Relaxed point defects in GeS2 (I-42d)

Each is one defect in a periodic cell, named by the atoms that it adds and removes. Nearby atoms may have rearranged, and its site needn't be the most stable one. Unless it was free, the lattice is the bulk crystal's, which may come from another functional.

One S vacancy (Ge16S31, charge +2), relaxed in r2SCAN:
47
Lattice="-11.3643 0 0 0 -11.3643 0 -5.6821 -5.6821 9.0083" pbc="T T T"
Ge -11.333 -5.744 0.144
Ge -5.678 -5.724 0.066
S -1.343 -1.544 0.798
S -6.982 -1.39 1.026
S -4.369 -9.951 1.131
S -9.999 -4.271 1.124
S -4.375 -4.265 1.128
S -6.977 -7.14 1.221
S -1.325 -7.017 1.43
Ge -11.345 -2.793 2.089
Ge -5.684 -2.804 2.181
Ge -5.677 -8.577 2.298
S -10.002 -12.758 3.192
S -4.293 -12.834 3.317
Ge -11.734 -7.767 3.268
S -9.604 -7.252 3.329
S -7.161 -4.053 3.295
S -12.787 -4.026 3.272
S -7.016 -9.904 3.515
S -4.229 -7.35 3.472
S -12.6 -9.791 3.557
Ge -8.596 -14.069 4.344
Ge -2.856 -14.123 4.409
Ge -2.948 -8.777 4.59
Ge -8.416 -8.646 4.67
S -12.862 -7.228 5.492
S -4.126 -4.294 5.454
S -9.929 -4.133 5.456
S -7.277 -12.793 5.597
S -12.948 -12.793 5.652
S -4.232 -10.076 5.794
S -9.806 -9.917 5.801
S -7.181 -6.97 5.77
Ge -14.097 -5.555 6.589
Ge -8.639 -5.419 6.665
Ge -8.54 -11.455 6.844
Ge -14.259 -11.503 6.904
S -6.938 -15.775 7.716
S -12.706 -15.662 7.757
S -9.924 -6.85 7.774
S -9.968 -12.745 7.945
S -15.664 -12.821 8.047
S -12.826 -10.153 7.95
S -7.094 -10.195 7.97
S -15.289 -6.926 7.951
Ge -6.063 -6.438 7.983
Ge -11.362 -16.992 8.964

One S vacancy (Ge16S31, charge -2), relaxed in r2SCAN:
47
Lattice="-11.3643 0 0 0 -11.3643 0 -5.6821 -5.6821 9.0083" pbc="T T T"
Ge -0.059 -5.654 0.038
Ge -11.04 -11.295 0.228
S -1.262 -1.514 1.013
S -4.454 -9.953 1.125
S -7.008 -7.098 1.1
S -10.063 -4.256 1.13
S -4.393 -4.277 1.145
S -6.995 -1.452 1.135
S -1.303 -6.962 1.246
Ge -11.109 -8.582 1.969
Ge -11.407 -2.842 2.221
Ge -5.74 -8.529 2.263
Ge -5.683 -2.845 2.273
S -12.745 -9.794 3.217
S -7.24 -9.759 3.346
S -9.969 -12.913 3.386
S -4.229 -12.92 3.365
S -4.296 -7.277 3.392
S -12.745 -4.16 3.443
S -7.105 -4.13 3.408
S -10.025 -7.11 3.519
Ge -14.122 -8.597 4.397
Ge -8.551 -14.194 4.528
Ge -8.597 -8.384 4.526
Ge -14.198 -2.876 4.521
S -12.881 -7.096 5.496
S -7.236 -12.775 5.631
S -4.116 -9.959 5.587
S -9.843 -9.935 5.606
S -4.139 -4.284 5.632
S -12.92 -12.802 5.661
S -7.214 -7.138 5.743
S -9.791 -4.285 5.665
Ge -8.522 -11.312 6.737
Ge -14.26 -5.839 6.706
Ge -14.242 -11.379 6.752
Ge -8.43 -5.622 6.859
S -15.708 -7.116 7.675
S -7.069 -10.02 7.812
S -12.916 -15.831 7.901
S -15.666 -12.65 7.903
S -9.914 -12.633 7.895
S -12.8 -10.076 7.874
S -9.958 -6.947 7.875
S -7.042 -15.77 8.007
Ge -11.373 -11.363 9.002
Ge -11.411 -5.693 8.987

One S vacancy (Ge16S31, charge +1, atomic moments summing to 0.6 μB), loosely relaxed in r2SCAN:
47
Lattice="-11.3643 0 0 0 -11.3643 0 -5.6821 -5.6821 9.0083" pbc="T T T"
Ge -5.655 -5.708 0.04
Ge -11.382 -5.719 0.053
S -1.371 -1.419 1.045
S -4.333 -9.954 1.139
S -10.087 -4.254 1.107
S -4.357 -4.268 1.136
S -6.962 -1.398 1.075
S -1.293 -7.154 1.181
S -6.943 -7.143 1.173
Ge -11.41 -2.82 2.171
Ge -5.665 -2.818 2.212
Ge -5.642 -8.562 2.288
S -9.992 -12.813 3.23
Ge -11.768 -7.681 3.174
S -9.569 -7.269 3.203
S -7.137 -4.084 3.314
S -4.259 -12.879 3.361
S -12.776 -4.11 3.374
S -6.99 -9.897 3.475
S -12.662 -9.735 3.461
S -4.24 -7.307 3.476
Ge -8.573 -14.104 4.37
Ge -2.857 -14.188 4.482
Ge -14.263 -8.69 4.598
Ge -8.426 -8.612 4.574
S -12.854 -7.124 5.511
S -9.907 -4.171 5.469
S -7.268 -12.786 5.595
S -4.138 -4.292 5.579
S -12.93 -12.802 5.652
S -9.818 -9.916 5.688
S -4.186 -10.029 5.771
S -7.205 -7.033 5.758
Ge -14.118 -5.605 6.702
Ge -8.629 -5.486 6.665
Ge -8.541 -11.395 6.781
Ge -14.223 -11.459 6.868
S -6.995 -15.836 7.795
S -9.963 -6.872 7.781
S -12.745 -15.655 7.858
S -9.941 -12.703 7.899
S -12.795 -10.117 7.939
S -7.091 -10.112 7.878
S -15.639 -12.757 7.995
S -15.336 -7.015 7.951
Ge -6.128 -6.52 8.102
Ge -11.357 -16.99 8.993

One Ge vacancy (Ge15S32, charge -4), relaxed in r2SCAN:
47
Lattice="-11.3643 0 0 0 -11.3643 0 -5.6821 -5.6821 9.0083" pbc="T T T"
Ge -11.375 -5.687 0.04
S -10.099 -9.916 1.025
S -1.352 -1.518 1.001
S -6.984 -7.13 1.097
S -4.385 -4.26 1.11
S -6.967 -1.417 1.119
S -4.388 -9.975 1.164
S -1.273 -7.069 1.194
S -10.115 -4.305 1.195
Ge -11.544 -2.773 2.143
Ge -11.212 -8.592 2.154
Ge -5.697 -8.557 2.263
Ge -5.669 -2.814 2.258
S -9.937 -12.918 3.25
S -12.795 -9.805 3.296
S -4.219 -12.942 3.394
S -7.166 -9.801 3.372
S -4.293 -7.245 3.381
S -7.077 -4.122 3.373
S -10.02 -7.19 3.512
S -12.69 -4.168 3.543
Ge -8.62 -2.852 4.442
Ge -14.129 -8.512 4.466
Ge -8.536 -8.443 4.538
Ge -14.2 -2.931 4.553
S -12.876 -7.016 5.473
S -9.854 -4.35 5.476
S -12.936 -12.751 5.627
S -7.266 -12.842 5.606
S -9.809 -9.977 5.615
S -4.124 -9.892 5.626
S -7.238 -7.125 5.719
S -4.119 -4.261 5.744
Ge -8.5 -11.382 6.734
Ge -14.242 -11.346 6.748
Ge -8.431 -5.5 6.842
Ge -14.248 -5.833 6.867
S -12.713 -15.77 7.799
S -7.089 -10.078 7.849
S -9.952 -6.935 7.807
S -15.641 -12.659 7.865
S -9.928 -12.667 7.899
S -12.8 -10.06 7.899
S -7.107 -15.735 7.952
S -15.507 -6.982 8.031
Ge -11.369 -11.367 9.003
Ge -11.349 -5.685 8.955

One Ge vacancy (Ge15S32, charge -3, atomic moments summing to 0.6 μB), loosely relaxed in r2SCAN:
47
Lattice="-11.3643 0 0 0 -11.3643 0 -5.6821 -5.6821 9.0083" pbc="T T T"
Ge -0.014 -5.685 0.011
S -10.141 -9.926 0.928
S -1.316 -1.48 0.997
S -6.983 -7.117 1.106
S -4.377 -4.266 1.112
S -6.967 -1.424 1.13
S -4.388 -9.967 1.177
S -1.304 -7.068 1.156
S -10.11 -4.305 1.169
Ge -11.301 -8.612 2.113
Ge -11.506 -2.777 2.136
Ge -5.699 -8.541 2.268
Ge -5.657 -2.822 2.259
S -9.927 -12.937 3.274
S -12.817 -9.819 3.308
S -4.207 -12.931 3.38
S -7.168 -9.804 3.366
S -10.028 -7.245 3.42
S -4.288 -7.231 3.388
S -7.062 -4.133 3.376
S -12.69 -4.163 3.505
Ge -14.142 -8.497 4.482
Ge -8.554 -8.467 4.525
Ge -14.185 -2.912 4.534
Ge -8.587 -2.866 4.454
S -12.886 -7.026 5.54
S -9.805 -4.36 5.532
S -12.929 -12.751 5.626
S -7.254 -12.846 5.621
S -9.82 -9.985 5.609
S -4.123 -9.883 5.639
S -7.241 -7.137 5.698
S -4.116 -4.246 5.725
Ge -8.511 -11.389 6.735
Ge -14.23 -11.342 6.752
Ge -14.252 -5.779 6.878
Ge -8.418 -5.565 6.874
S -12.712 -15.756 7.825
S -7.096 -10.075 7.837
S -9.944 -6.947 7.849
S -15.637 -12.66 7.859
S -9.938 -12.676 7.891
S -12.792 -10.054 7.897
S -7.102 -15.721 7.99
S -15.539 -6.912 8.085
Ge -11.364 -11.365 9
Ge -11.351 -5.683 8.987

One interstitial S atom (Ge16S33, charge -2), loosely relaxed in r2SCAN:
49
Lattice="-11.3643 0 0 0 -11.3643 0 -5.6821 -5.6821 9.0083" pbc="T T T"
Ge -5.695 -5.734 0
Ge -5.713 -0.074 0.103
Ge -11.421 -5.736 0.429
S -9.95 -3.083 0.7
S -1.541 -1.174 0.918
S -1.57 -7.518 0.962
S -10.215 -10.046 1.051
S -4.365 -4.305 1.064
S -4.431 -9.957 1.177
S -6.996 -7.118 1.192
S -6.956 -1.565 1.211
S -8.745 -4.03 2.072
Ge -11.472 -2.359 2.129
Ge -11.593 -8.678 2.198
Ge -5.744 -8.561 2.326
Ge -5.592 -2.951 2.369
S -12.682 -4.007 3.056
S -10.117 -7.338 3.245
S -4.094 -12.892 3.251
S -7.213 -9.866 3.383
S -12.823 -9.982 3.547
S -4.297 -7.316 3.482
S -10.29 -12.66 3.644
S -6.59 -4.124 3.928
Ge -8.705 -2.907 4.126
Ge -14.031 -2.804 4.385
Ge -8.717 -8.578 4.456
Ge -14.263 -8.658 4.6
S -7.435 -12.833 5.422
S -10.005 -4.256 5.442
S -7.422 -7.104 5.509
S -3.936 -4.233 5.497
S -12.885 -12.778 5.669
S -4.223 -10.017 5.748
S -9.939 -9.943 5.702
S -12.913 -7.217 5.689
Ge -8.704 -5.614 6.582
Ge -8.546 -11.399 6.721
Ge -14.173 -5.693 6.702
Ge -14.34 -11.536 6.862
S -16.004 -6.781 7.38
S -7.307 -15.598 7.631
S -10.01 -12.714 7.837
S -10.011 -6.945 7.83
S -12.857 -10.18 7.884
S -7.116 -10.222 7.883
S -12.881 -15.836 8.04
S -15.718 -12.778 7.962
Ge -5.883 -5.522 8.753

One interstitial S atom (Ge16S33, charge -1, atomic moments summing to 0.7 μB), loosely relaxed in r2SCAN:
49
Lattice="-11.3643 0 0 0 -11.3643 0 -5.6821 -5.6821 9.0083" pbc="T T T"
Ge -5.718 -5.693 0.003
Ge -5.703 -11.403 0.093
Ge -0.16 -5.809 0.167
S -10.153 -3.617 0.773
S -1.489 -1.277 0.913
S -1.601 -7.443 0.992
S -10.201 -9.992 1.072
S -4.38 -4.281 1.082
S -4.416 -9.944 1.187
S -7.009 -7.108 1.16
S -6.977 -1.515 1.194
S -8.665 -4.157 2.11
Ge -11.579 -8.634 2.202
Ge -11.515 -2.494 2.182
Ge -5.742 -8.533 2.301
Ge -5.598 -2.88 2.337
S -10.123 -7.274 3.234
S -12.757 -4.046 3.193
S -4.11 -12.855 3.272
S -7.219 -9.829 3.359
S -10.203 -12.713 3.503
S -12.858 -9.936 3.491
S -4.323 -7.266 3.47
S -6.597 -4.077 3.898
Ge -8.691 -2.948 4.16
Ge -8.703 -8.53 4.427
Ge -14.122 -14.163 4.454
Ge -2.903 -8.592 4.57
S -7.448 -12.819 5.432
S -7.397 -7.092 5.517
S -9.975 -4.252 5.506
S -9.965 -9.905 5.634
S -12.901 -7.166 5.641
S -4.017 -4.234 5.584
S -12.902 -12.779 5.68
S -4.223 -9.983 5.702
Ge -8.668 -5.63 6.629
Ge -8.613 -11.386 6.659
Ge -14.146 -5.671 6.723
Ge -14.307 -11.448 6.816
S -7.197 -15.663 7.65
S -15.762 -6.884 7.658
S -10.034 -12.674 7.83
S -7.163 -10.181 7.826
S -15.695 -12.743 7.917
S -12.861 -10.113 7.885
S -9.987 -6.945 7.869
S -12.816 -15.784 7.988
Ge -5.806 -5.587 8.812

One interstitial S atom (Ge16S33, charge -3, atomic moments summing to 0.7 μB), loosely relaxed in r2SCAN:
49
Lattice="-11.3643 0 0 0 -11.3643 0 -5.6821 -5.6821 9.0083" pbc="T T T"
Ge -5.739 -0.104 0.142
Ge -11.464 -5.662 0.55
S -9.966 -3.226 0.615
S -1.528 -1.198 0.832
S -10.229 -10.019 0.999
S -1.612 -7.528 0.981
S -4.373 -4.296 1.033
S -4.448 -9.963 1.186
S -7.004 -7.111 1.196
S -6.983 -1.593 1.248
S -8.742 -4.148 1.983
Ge -11.426 -2.359 2.055
Ge -11.614 -8.689 2.181
Ge -5.753 -8.556 2.323
Ge -5.6 -2.994 2.384
S -12.651 -4.011 2.999
S -4.083 -12.904 3.21
S -10.12 -7.375 3.244
S -7.207 -9.865 3.393
S -10.352 -12.585 3.543
S -12.825 -10.001 3.546
S -4.308 -7.311 3.484
S -6.523 -4.205 3.911
Ge -8.67 -2.867 4.105
Ge -13.991 -2.792 4.335
Ge -8.725 -8.599 4.48
Ge -2.9 -8.662 4.583
S -7.464 -7.106 5.539
S -10.063 -4.28 5.454
S -3.887 -4.23 5.458
S -7.342 -12.742 5.566
S -12.901 -12.773 5.678
S -9.911 -9.966 5.741
S -4.229 -10.015 5.731
S -12.908 -7.225 5.677
Ge -8.781 -5.61 6.586
Ge -14.143 -5.675 6.692
Ge -8.469 -11.372 6.809
Ge -14.349 -11.513 6.878
S -15.968 -6.762 7.374
S -7.329 -15.602 7.587
S -9.999 -12.707 7.844
S -12.819 -10.168 7.836
S -10.024 -6.97 7.891
S -7.152 -10.122 8.042
S -12.878 -15.837 8.064
S -15.716 -12.677 8.066
Ge -5.897 -5.508 8.708
Ge -11.378 -11.419 8.999

One interstitial Ge atom (Ge17S32, charge +4), relaxed in r2SCAN:
49
Lattice="-11.3643 0 0 0 -11.3643 0 -5.6821 -5.6821 9.0083" pbc="T T T"
Ge -5.741 -11.337 0.135
Ge -11.303 -5.704 0.134
S -4.332 -9.976 1.134
S -1.352 -7.074 1.123
S -10.053 -4.182 1.118
S -6.984 -1.51 1.108
S -10.125 -10.041 1.188
S -6.916 -7.01 1.161
S -4.286 -4.206 1.195
S -1.396 -1.494 1.2
Ge -5.634 -8.515 2.249
Ge -11.406 -8.516 2.253
Ge -11.373 -2.984 2.422
Ge -5.668 -2.708 2.418
S -7.105 -9.837 3.282
S -9.938 -7.192 3.288
S -10.006 -12.916 3.416
S -12.796 -9.825 3.374
S -4.229 -7.205 3.358
S -7.041 -4.133 3.412
S -4.179 -12.833 3.453
S -12.856 -4.226 3.46
Ge -8.524 -8.517 4.371
Ge -2.848 -8.523 4.506
Ge -8.518 -2.838 4.499
Ge -14.202 -14.21 4.629
S -9.9 -9.868 5.541
S -7.227 -12.718 5.579
S -4.162 -9.941 5.627
S -7.147 -7.181 5.55
S -9.807 -4.319 5.586
S -12.884 -12.792 5.715
S -12.903 -7.141 5.663
S -4.163 -4.265 5.71
Ge -8.654 -11.349 6.577
Ge -8.38 -5.686 6.585
Ge -14.211 -11.328 6.75
Ge -14.206 -5.722 6.76
S -12.686 -15.8 7.828
S -15.715 -12.612 7.839
S -7.156 -9.963 7.8
S -9.872 -7.069 7.808
S -7.177 -15.732 7.888
S -9.847 -12.668 7.885
S -12.753 -10.015 7.86
S -15.652 -7.023 7.891
Ge -11.383 -11.421 8.858
Ge -5.663 -5.618 8.884
Ge -8.521 -8.529 9.003

One interstitial Ge atom (Ge17S32, charge +2), relaxed in r2SCAN:
49
Lattice="-11.3643 0 0 0 -11.3643 0 -5.6821 -5.6821 9.0083" pbc="T T T"
Ge -11.264 -5.637 0.029
Ge -5.782 -0.035 0.016
Ge -2.832 -2.862 0.743
S -7.132 -7.292 1.041
S -7.132 -1.507 1.034
S -9.908 -9.767 1.064
S -9.915 -4.172 1.052
S -4.465 -10.029 1.151
S -1.216 -7.021 1.154
S -4.703 -4.561 1.309
S -0.984 -1.123 1.309
Ge -5.759 -8.579 2.258
Ge -11.283 -8.464 2.263
Ge -5.901 -2.888 2.254
Ge -11.137 -2.774 2.264
S -4.205 -12.982 3.035
S -12.835 -4.05 3.038
S -12.746 -9.796 3.293
S -4.297 -7.247 3.292
S -7.124 -9.856 3.467
S -9.907 -7.183 3.462
S -7.133 -4.162 3.55
S -9.875 -12.879 3.554
Ge -2.844 -8.525 4.402
Ge -2.843 -2.839 4.381
Ge -8.521 -8.521 4.572
Ge -8.515 -14.211 4.694
S -12.922 -12.783 5.485
S -4.17 -9.942 5.51
S -12.886 -7.106 5.513
S -4.13 -4.264 5.474
S -9.862 -9.923 5.703
S -7.18 -7.145 5.724
S -7.199 -12.761 5.756
S -9.838 -4.3 5.751
Ge -14.251 -11.367 6.615
Ge -14.167 -5.674 6.612
Ge -8.583 -11.359 6.805
Ge -8.459 -5.689 6.805
S -12.759 -15.77 7.786
S -15.655 -12.634 7.796
S -12.779 -10.142 7.756
S -15.627 -6.905 7.761
S -7.111 -15.674 7.923
S -9.907 -12.739 7.94
S -7.107 -10.018 7.933
S -9.944 -7.018 7.925
Ge -16.859 -16.838 8.91
Ge -11.545 -11.575 8.899

One interstitial Ge atom (Ge17S32, charge +3, atomic moments summing to 0.7 μB), relaxed in r2SCAN:
49
Lattice="-11.3643 0 0 0 -11.3643 0 -5.6821 -5.6821 9.0083" pbc="T T T"
Ge -5.768 -0.049 0.04
Ge -11.276 -5.627 0.054
Ge -2.833 -2.857 0.778
S -7.137 -1.51 1.041
S -4.45 -10.02 1.141
S -9.945 -9.828 1.085
S -7.093 -7.212 1.079
S -1.236 -7.026 1.144
S -9.896 -4.182 1.058
S -4.65 -4.504 1.31
S -1.026 -1.191 1.302
Ge -5.742 -8.572 2.259
Ge -11.301 -8.467 2.258
Ge -5.9 -2.852 2.28
Ge -11.136 -2.827 2.279
S -4.141 -12.974 2.978
S -12.911 -4.061 2.965
S -12.747 -9.803 3.296
S -4.29 -7.236 3.293
S -7.126 -9.87 3.423
S -9.902 -7.173 3.413
S -9.918 -12.903 3.573
S -7.116 -4.142 3.571
Ge -2.839 -8.521 4.399
Ge -2.847 -2.843 4.402
Ge -8.521 -8.521 4.517
Ge -8.521 -14.208 4.719
S -12.92 -12.79 5.495
S -4.16 -9.945 5.509
S -12.885 -7.101 5.514
S -4.131 -4.265 5.49
S -9.86 -9.904 5.674
S -7.183 -7.159 5.691
S -7.199 -12.731 5.753
S -9.842 -4.324 5.754
Ge -14.248 -11.364 6.625
Ge -14.166 -5.683 6.628
Ge -8.588 -11.321 6.793
Ge -8.45 -5.721 6.793
S -12.73 -15.793 7.792
S -15.692 -12.615 7.788
S -12.766 -10.126 7.75
S -15.644 -6.921 7.756
S -7.143 -15.688 7.929
S -9.875 -12.719 7.941
S -7.15 -9.955 7.998
S -9.893 -7.078 7.988
Ge -16.888 -16.85 8.881
Ge -11.513 -11.555 8.872

One interstitial Ge atom (Ge17S32, charge +1, atomic moments summing to 0.6 μB), loosely relaxed in r2SCAN:
49
Lattice="-11.3643 0 0 0 -11.3643 0 -5.6821 -5.6821 9.0083" pbc="T T T"
Ge -5.76 -0.045 0.033
Ge -2.921 -2.87 0.645
S -1.183 -7.017 1.04
S -9.925 -9.804 1.066
S -7.128 -7.312 1.101
S -9.877 -4.212 1.073
S -7.091 -1.525 1.055
S -4.448 -10.037 1.172
S -0.996 -1.197 1.234
S -4.711 -4.561 1.399
Ge -11.328 -8.445 2.188
Ge -11.128 -2.839 2.22
Ge -5.746 -8.598 2.298
Ge -5.864 -2.85 2.354
S -12.84 -4.076 3.037
S -4.275 -12.925 3.253
S -12.749 -9.815 3.257
S -4.285 -7.281 3.344
S -9.925 -7.166 3.371
S -9.897 -12.863 3.502
S -7.13 -9.87 3.489
S -7.145 -4.092 3.634
Ge -2.83 -8.585 4.423
Ge -2.797 -2.842 4.385
Ge -8.582 -8.51 4.512
Ge -8.534 -14.106 4.728
S -12.812 -12.778 5.399
S -12.863 -7.152 5.513
S -4.075 -4.279 5.495
S -4.114 -10.014 5.57
S -9.97 -9.901 5.581
S -7.238 -7.113 5.641
S -7.265 -12.629 5.834
S -9.847 -4.222 5.777
Ge -14.148 -11.463 6.628
Ge -14.143 -5.718 6.611
Ge -8.706 -11.222 6.841
Ge -8.468 -5.655 6.77
S -15.611 -6.944 7.749
S -12.759 -15.805 7.806
S -12.755 -10.136 7.777
S -7.083 -15.687 7.895
S -15.33 -12.828 7.868
S -9.964 -6.996 7.86
S -9.962 -12.68 7.958
S -7.386 -9.824 8
Ge -16.857 -11.355 8.811
Ge -16.856 -16.882 8.9
Ge -11.571 -11.547 8.98

S in place of one Ge atom (Ge15S33, charge +2), relaxed in r2SCAN:
48
Lattice="-11.3643 0 0 0 -11.3643 0 -5.6821 -5.6821 9.0083" pbc="T T T"
Ge -5.686 -5.679 0.006
S -10.211 -10.053 1.025
S -1.173 -1.333 1.023
S -4.365 -9.949 1.09
S -6.978 -7.11 1.128
S -1.35 -7.096 1.101
S -10.011 -4.27 1.114
S -4.387 -4.262 1.136
S -6.999 -1.419 1.086
Ge -5.67 -8.531 2.23
Ge -5.694 -2.829 2.227
Ge -11.491 -8.484 2.293
Ge -11.239 -2.872 2.293
S -9.845 -7.316 3.196
S -12.87 -4.051 3.209
S -4.286 -12.843 3.329
S -9.928 -12.883 3.445
S -7.051 -9.881 3.354
S -4.252 -7.227 3.372
S -7.095 -4.132 3.384
S -12.78 -9.835 3.465
Ge -8.45 -14.179 4.543
Ge -2.865 -14.121 4.456
Ge -8.495 -8.605 4.459
Ge -2.918 -8.546 4.547
S -4.154 -4.254 5.539
S -12.91 -12.791 5.635
S -9.816 -9.955 5.619
S -7.221 -7.109 5.555
S -7.171 -12.768 5.68
S -4.188 -9.994 5.653
S -13.004 -7.196 5.82
S -9.753 -4.182 5.771
Ge -8.57 -5.799 6.708
Ge -14.171 -5.545 6.717
Ge -14.207 -11.374 6.784
Ge -8.51 -11.351 6.781
S -12.779 -15.677 7.898
S -15.618 -12.682 7.923
S -9.936 -12.647 7.886
S -12.78 -10.063 7.877
S -7.091 -10.036 7.906
S -9.954 -7.033 7.894
S -7.01 -15.866 7.962
S -15.73 -6.847 7.967
Ge -5.68 -11.359 9.005
Ge -11.37 -5.677 8.999
S -5.697 -5.685 8.993

S in place of one Ge atom (Ge15S33, charge +1, atomic moments summing to 0.7 μB), loosely relaxed in r2SCAN:
48
Lattice="-11.3643 0 0 0 -11.3643 0 -5.6821 -5.6821 9.0083" pbc="T T T"
Ge -5.683 -11.365 0.012
S -11.352 -11.349 0.119
S -9.953 -9.723 1.004
S -1.424 -1.652 1.022
S -4.378 -9.95 1.127
S -6.984 -7.105 1.104
S -1.32 -7.088 1.098
S -10.063 -4.302 1.125
S -4.396 -4.271 1.126
S -7.003 -1.424 1.104
Ge -5.676 -8.502 2.234
Ge -11.342 -8.436 2.237
Ge -11.398 -2.926 2.249
Ge -5.698 -2.843 2.233
S -4.259 -12.911 3.349
S -4.229 -7.211 3.344
S -10.002 -12.942 3.357
S -12.717 -9.791 3.355
S -7.093 -9.803 3.366
S -9.92 -7.172 3.394
S -12.797 -4.194 3.43
S -7.119 -4.133 3.37
Ge -8.528 -14.19 4.491
Ge -8.52 -8.521 4.5
Ge -2.84 -8.531 4.471
Ge -2.858 -2.841 4.496
S -12.916 -12.793 5.611
S -7.219 -12.787 5.611
S -9.833 -9.945 5.594
S -4.147 -9.939 5.591
S -7.187 -7.128 5.645
S -4.185 -4.254 5.629
S -12.976 -7.149 5.747
S -9.747 -4.238 5.751
Ge -14.206 -11.354 6.727
Ge -8.534 -11.361 6.724
Ge -8.496 -5.752 6.779
Ge -14.22 -5.608 6.761
S -15.625 -12.652 7.847
S -7.093 -10.069 7.83
S -12.772 -15.726 7.884
S -9.937 -12.652 7.871
S -12.779 -10.063 7.853
S -9.92 -6.999 7.923
S -6.951 -15.848 7.996
S -15.735 -6.858 8.019
Ge -11.37 -11.36 8.989
Ge -5.689 -11.364 8.974

Ge in place of one S atom (Ge17S31, charge -2), relaxed in r2SCAN:
48
Lattice="-11.3643 0 0 0 -11.3643 0 -5.6821 -5.6821 9.0083" pbc="T T T"
Ge -11.296 -11.24 0.014
Ge -11.402 -6.09 0.21
Ge -9.727 -9.501 0.96
S -6.962 -7.02 1.005
S -1.26 -1.496 0.953
S -4.427 -9.911 1.083
S -10.077 -4.442 1.056
S -4.299 -4.251 1.124
S -6.969 -1.411 1.077
S -1.465 -6.966 1.623
Ge -11.371 -2.922 2.103
Ge -5.703 -8.436 2.189
Ge -5.618 -2.813 2.192
Ge -11.431 -8.529 2.436
S -9.936 -12.955 3.209
S -7.076 -4.148 3.25
S -7.118 -9.736 3.329
S -4.272 -7.173 3.302
S -4.266 -12.851 3.35
S -12.79 -4.063 3.373
S -12.828 -9.88 3.534
S -10.059 -7.182 3.71
Ge -8.523 -2.873 4.372
Ge -14.155 -14.071 4.542
Ge -2.942 -8.545 4.523
Ge -8.494 -8.469 4.564
S -7.209 -12.854 5.506
S -12.954 -7.061 5.532
S -9.821 -4.269 5.521
S -4.135 -4.222 5.522
S -13.009 -12.654 5.71
S -9.7 -10.001 5.663
S -4.249 -9.817 5.671
S -7.174 -7.126 5.735
Ge -8.442 -11.475 6.75
Ge -14.255 -5.679 6.666
Ge -8.518 -5.641 6.734
Ge -14.415 -11.277 7.109
S -12.525 -9.929 7.669
S -15.695 -6.946 7.743
S -12.801 -15.729 7.785
S -9.996 -6.941 7.804
S -7.164 -15.702 7.859
S -9.878 -12.694 7.922
S -6.863 -10.379 7.861
S -15.874 -13.476 8.411
Ge -11.313 -11.253 8.895
Ge -11.396 -5.646 8.948

Ge in place of one S atom (Ge17S31, charge -1, atomic moments summing to 0.7 μB), relaxed in r2SCAN:
48
Lattice="-11.3643 0 0 0 -11.3643 0 -5.6821 -5.6821 9.0083" pbc="T T T"
Ge -5.628 -5.657 0.014
Ge -0.173 -5.856 0.204
Ge -9.642 -9.206 0.731
S -1.153 -1.296 1.012
S -4.441 -9.955 1.119
S -6.989 -7.077 1.107
S -10.094 -4.353 1.065
S -6.959 -1.464 1.085
S -4.313 -4.296 1.203
S -1.522 -6.914 1.571
Ge -11.318 -2.788 2.123
Ge -5.761 -8.557 2.255
Ge -11.433 -8.466 2.318
Ge -5.63 -2.835 2.253
S -9.882 -12.888 3.28
S -7.259 -9.823 3.321
S -12.75 -4.034 3.293
S -4.243 -12.856 3.364
S -12.803 -9.906 3.391
S -4.338 -7.324 3.435
S -7.068 -4.14 3.354
S -10.099 -7.172 3.673
Ge -14.141 -14.128 4.483
Ge -2.881 -8.663 4.525
Ge -8.517 -2.844 4.451
Ge -8.585 -8.492 4.562
S -12.912 -7.153 5.51
S -4.08 -4.251 5.531
S -7.228 -12.799 5.59
S -9.823 -4.274 5.552
S -12.876 -12.771 5.666
S -9.824 -9.995 5.671
S -4.154 -10.005 5.73
S -7.209 -7.165 5.692
Ge -14.201 -5.756 6.634
Ge -8.507 -5.663 6.728
Ge -8.516 -11.413 6.771
Ge -14.221 -11.449 6.965
S -15.683 -6.977 7.705
S -12.771 -15.808 7.772
S -7.131 -15.7 7.811
S -12.628 -10.034 7.841
S -9.938 -6.979 7.843
S -7.027 -10.183 7.88
S -9.893 -12.702 7.952
S -16.018 -13.147 8.175
Ge -16.852 -16.826 8.929
Ge -11.369 -5.707 8.961

Ge in place of one S atom (Ge17S31, charge -3, atomic moments summing to 0.7 μB), relaxed in r2SCAN:
48
Lattice="-11.3643 0 0 0 -11.3643 0 -5.6821 -5.6821 9.0083" pbc="T T T"
Ge -11.277 -11.281 0.024
S -10.048 -4.347 1.019
S -1.264 -1.492 0.97
S -4.442 -9.915 1.101
Ge -9.66 -9.763 1.14
S -6.952 -7.033 1.126
S -4.371 -4.226 1.121
S -7.008 -1.397 1.079
S -1.338 -6.963 1.387
Ge -11.332 -2.924 2.082
Ge -5.676 -2.798 2.214
Ge -11.402 -8.501 2.313
Ge -5.668 -8.44 2.272
S -9.998 -12.91 3.304
S -4.269 -12.865 3.337
S -4.193 -7.178 3.317
S -12.795 -4.106 3.287
S -7.125 -4.082 3.336
S -12.795 -9.844 3.485
S -7.053 -9.721 3.456
S -10.006 -7.127 3.567
Ge -14.133 -14.127 4.465
Ge -8.553 -14.144 4.46
Ge -2.889 -8.57 4.538
Ge -8.55 -8.434 4.549
S -4.116 -4.261 5.448
S -7.247 -12.753 5.596
S -12.983 -12.701 5.622
S -9.822 -9.964 5.565
S -12.917 -7.067 5.555
S -9.835 -4.226 5.581
S -4.202 -9.852 5.694
S -7.222 -7.102 5.736
Ge -14.251 -5.683 6.651
Ge -8.515 -11.308 6.779
Ge -8.514 -5.601 6.762
Ge -14.489 -11.481 7.042
S -12.713 -10.051 7.75
S -15.712 -6.961 7.679
S -12.82 -15.728 7.805
S -9.977 -6.924 7.837
S -7.125 -15.696 7.879
S -9.941 -12.637 7.881
S -7.121 -10.134 7.93
S -15.524 -13.78 8.591
Ge -16.905 -11.765 8.88
Ge -11.373 -11.285 8.94
Ge -11.411 -17.007 8.956
